Relaxed structures: P-3m1 La2O3(0001) on P4mm BaTiO3(100)

6 cells of La2O3(0001) on 5 of BaTiO3(100), with [11-20] along [010]; the film is strained by +1.3% and −1.0% in the plane and +0.0% along its normal. The learned potential PET-MAD placed the film on the substrate, for up to three pairs of terminations. DFT then relaxed up to 6 Å on each side of the interface, with the rest of the substrate held and the rest of the film rigid, and the same atoms of each slab alone.

The strained slab of P-3m1 La2O3(0001) alone (36 La and 54 O atoms), relaxed in r2SCAN+rVV10:
90
Lattice="3.9762 0 0 0 20.1895 0 0 0 30.24" pbc="T T F"
O 0.057 1.82 6.936
O 2.047 5.185 6.938
O 0.059 8.549 6.936
O 2.045 11.915 6.939
O 0.057 15.279 6.937
O 2.048 18.644 6.937
La 2.044 2.917 7.541
La 0.059 6.282 7.541
La 2.047 9.646 7.541
La 0.057 13.012 7.542
La 2.045 16.377 7.541
La 0.061 19.742 7.541
O 2.043 0.732 9.048
O 0.059 4.095 9.048
O 2.047 7.461 9.048
O 0.056 10.824 9.049
O 2.045 14.191 9.048
O 0.061 17.555 9.048
La 0.058 1.885 10.531
La 2.046 5.249 10.531
La 0.058 8.615 10.531
La 2.046 11.979 10.531
La 0.059 15.344 10.531
La 2.046 18.709 10.531
O 2.046 2.982 11.188
O 0.058 6.347 11.187
O 2.046 9.712 11.188
O 0.058 13.077 11.187
O 2.047 16.442 11.188
O 0.058 19.807 11.187
O 0.058 1.894 12.975
O 2.046 5.259 12.975
O 0.058 8.624 12.975
O 2.046 11.989 12.975
O 0.058 15.354 12.975
O 2.046 18.719 12.975
La 2.047 2.989 13.63
La 0.059 6.354 13.63
La 2.047 9.719 13.63
La 0.059 13.084 13.63
La 2.047 16.449 13.63
La 0.059 19.814 13.63
O 2.045 0.765 15.123
O 0.057 4.13 15.123
O 2.045 7.495 15.123
O 0.057 10.86 15.123
O 2.045 14.225 15.123
O 0.057 17.59 15.123
La 0.06 1.903 16.612
La 2.048 5.268 16.612
La 0.06 8.633 16.612
La 2.048 11.998 16.612
La 0.06 15.363 16.612
La 2.048 18.728 16.612
O 2.049 2.998 17.27
O 0.061 6.363 17.27
O 2.049 9.728 17.27
O 0.061 13.093 17.27
O 2.049 16.458 17.27
O 0.061 19.823 17.27
O 0.06 1.908 19.035
O 2.048 5.273 19.035
O 0.06 8.638 19.035
O 2.048 12.003 19.035
O 0.06 15.368 19.035
O 2.048 18.733 19.035
La 2.045 3.008 19.705
La 0.057 6.373 19.705
La 2.045 9.738 19.705
La 0.057 13.103 19.705
La 2.045 16.468 19.705
La 0.057 19.832 19.705
O 2.05 0.791 21.197
O 0.062 4.156 21.197
O 2.05 7.521 21.197
O 0.062 10.886 21.197
O 2.05 14.251 21.197
O 0.062 17.616 21.197
La 0.059 1.968 22.73
La 2.047 5.333 22.73
La 0.059 8.698 22.73
La 2.047 12.063 22.73
La 0.059 15.428 22.73
La 2.047 18.793 22.73
O 2.05 3.07 23.356
O 0.062 6.435 23.356
O 2.05 9.8 23.356
O 0.062 13.165 23.356
O 2.05 16.53 23.356
O 0.062 19.895 23.356

The interface (25 Ba, 36 La, 129 O and 25 Ti atoms), relaxed in r2SCAN+rVV10:
215
Lattice="3.9762 0 0 0 20.1895 0 0 0 50.4" pbc="T T F"
O 0.096 1.929 6.693
O 2.035 3.887 6.715
O 0.096 5.967 6.693
O 2.035 7.925 6.715
O 0.096 10.005 6.693
O 2.035 11.963 6.715
O 0.096 14.043 6.693
O 2.035 16.001 6.715
O 0.096 18.081 6.693
O 2.035 20.039 6.715
Ti 1.912 2.096 6.825
Ti 1.912 6.134 6.825
Ti 1.912 10.172 6.825
Ti 1.912 14.21 6.825
Ti 1.912 18.248 6.825
Ba 3.957 0.009 8.626
Ba 3.957 4.047 8.626
Ba 3.957 8.085 8.626
Ba 3.957 12.122 8.626
Ba 3.957 16.16 8.626
O 2.011 1.966 8.705
O 2.011 6.004 8.705
O 2.011 10.042 8.705
O 2.011 14.08 8.705
O 2.011 18.118 8.705
O 0.048 1.962 10.693
Ti 1.919 2.101 10.71
O 2.007 3.935 10.695
O 0.048 6 10.693
Ti 1.919 6.139 10.71
O 2.007 7.973 10.695
O 0.048 10.038 10.693
Ti 1.919 10.177 10.71
O 2.007 12.011 10.695
O 0.048 14.076 10.693
Ti 1.919 14.215 10.71
O 2.007 16.049 10.695
O 0.048 18.114 10.693
Ti 1.919 18.253 10.71
O 2.007 20.087 10.695
Ba 0 0.013 12.679
O 1.988 1.974 12.679
Ba 0 4.051 12.679
O 1.988 6.012 12.679
Ba 0 8.088 12.679
O 1.988 10.05 12.679
Ba 0 12.126 12.679
O 1.988 14.088 12.679
Ba 0 16.164 12.679
O 1.988 18.126 12.679
O 0 1.974 14.667
Ti 1.988 2.087 14.667
O 1.988 3.953 14.667
O 0 6.012 14.667
Ti 1.988 6.125 14.667
O 1.988 7.991 14.667
O 0 10.05 14.667
Ti 1.988 10.163 14.667
O 1.988 12.029 14.667
O 0 14.088 14.667
Ti 1.988 14.201 14.667
O 1.988 16.067 14.667
O 0 18.126 14.667
Ti 1.988 18.239 14.667
O 1.988 20.105 14.667
Ba 0 0.013 16.655
O 1.988 1.974 16.655
Ba 0 4.051 16.655
O 1.988 6.012 16.655
Ba 0 8.088 16.655
O 1.988 10.05 16.655
Ba 0 12.126 16.655
O 1.988 14.088 16.655
Ba 0 16.164 16.655
O 1.988 18.126 16.655
O 0 1.974 18.643
Ti 1.988 2.087 18.643
O 1.988 3.953 18.643
O 0 6.012 18.643
Ti 1.988 6.125 18.643
O 1.988 7.991 18.643
O 0 10.05 18.643
Ti 1.988 10.163 18.643
O 1.988 12.029 18.643
O 0 14.088 18.643
Ti 1.988 14.201 18.643
O 1.988 16.067 18.643
O 0 18.126 18.643
Ti 1.988 18.239 18.643
O 1.988 20.105 18.643
Ba 3.974 0.026 20.615
O 1.997 1.983 20.606
Ba 3.971 4.045 20.614
O 1.966 6.028 20.619
Ba 3.975 8.067 20.613
O 2.004 10.078 20.606
Ba 3.975 12.042 20.621
Ba 3.975 16.219 20.631
O 1.994 18.088 20.599
O 1.982 14.086 20.675
Ti 2 14.114 22.527
O 0.027 2.01 22.623
O 3.921 6.037 22.644
O 1.979 8.061 22.634
O 0.041 10.061 22.628
O 1.984 12.095 22.646
O 0.015 18.127 22.614
O 1.997 20.121 22.634
Ti 1.944 2.085 22.679
O 1.978 4.02 22.674
Ti 2.019 6.086 22.678
Ti 1.952 10.085 22.691
O 3.95 14.069 22.723
O 1.979 15.986 22.688
Ti 1.97 18.242 22.686
O 2.031 1.965 24.524
Ba 0.017 8.085 24.546
Ba 3.92 12.098 24.529
Ba 0.071 16.115 24.537
O 2.01 18.106 24.524
Ba 0.002 4.077 24.59
O 1.89 6.091 24.561
O 2.073 10.088 24.566
Ba 3.903 20.185 24.555
O 1.889 13.993 25.1
O 0.904 8.891 27.135
O 3.31 5.542 27.193
O 3.478 12.362 27.227
O 1.024 16.109 27.159
O 3.209 19.403 27.262
La 1.533 13.747 27.361
O 1.094 2.433 27.458
La 2.871 10.112 27.718
La 1.308 6.676 27.8
La 3.015 17.094 27.928
La 1.211 0.179 28.058
La 3.109 3.44 28.153
O 2.937 7.906 29.329
O 2.965 14.924 29.268
O 1.224 4.701 29.438
O 1.437 11.151 29.364
O 1.188 18.203 29.398
O 3.125 1.26 29.502
La 3.122 12.482 30.744
La 1.137 15.831 30.826
La 1.159 2.428 30.949
La 3.134 5.855 30.902
La 1.191 9.171 30.856
La 3.153 19.235 30.935
O 3.149 3.534 31.522
O 3.178 10.258 31.532
O 1.153 13.581 31.453
O 3.126 16.975 31.515
O 1.161 0.167 31.567
O 1.142 6.897 31.574
O 1.156 2.433 33.322
O 3.144 5.798 33.322
O 1.156 9.163 33.322
O 3.144 12.528 33.322
O 1.156 15.893 33.322
O 3.144 19.258 33.322
La 1.158 0.163 33.977
La 3.146 3.528 33.977
La 1.158 6.893 33.977
La 3.146 10.258 33.977
La 1.158 13.623 33.977
La 3.146 16.988 33.977
O 3.144 1.304 35.469
O 1.156 4.669 35.469
O 3.144 8.034 35.469
O 1.156 11.399 35.469
O 3.144 14.764 35.469
O 1.156 18.129 35.469
La 1.158 2.442 36.958
La 3.146 5.807 36.958
La 1.158 9.172 36.958
La 3.146 12.537 36.958
La 1.158 15.902 36.958
La 3.146 19.267 36.958
O 1.159 0.172 37.617
O 3.147 3.537 37.617
O 1.159 6.902 37.617
O 3.147 10.267 37.617
O 1.159 13.632 37.617
O 3.147 16.997 37.617
O 1.159 2.447 39.381
O 3.147 5.812 39.381
O 1.159 9.177 39.381
O 3.147 12.542 39.381
O 1.159 15.907 39.381
O 3.147 19.272 39.381
La 1.155 0.182 40.052
La 3.143 3.547 40.052
La 1.155 6.912 40.052
La 3.143 10.277 40.052
La 1.155 13.642 40.052
La 3.143 17.006 40.052
O 3.148 1.33 41.543
O 1.16 4.695 41.543
O 3.148 8.06 41.543
O 1.16 11.425 41.543
O 3.148 14.79 41.543
O 1.16 18.155 41.543
La 1.157 2.507 43.076
La 3.145 5.872 43.076
La 1.157 9.237 43.076
La 3.145 12.602 43.076
La 1.157 15.967 43.076
La 3.145 19.332 43.076
O 1.16 0.244 43.702
O 3.148 3.609 43.702
O 1.16 6.974 43.702
O 3.148 10.339 43.702
O 1.16 13.704 43.702
O 3.148 17.069 43.702
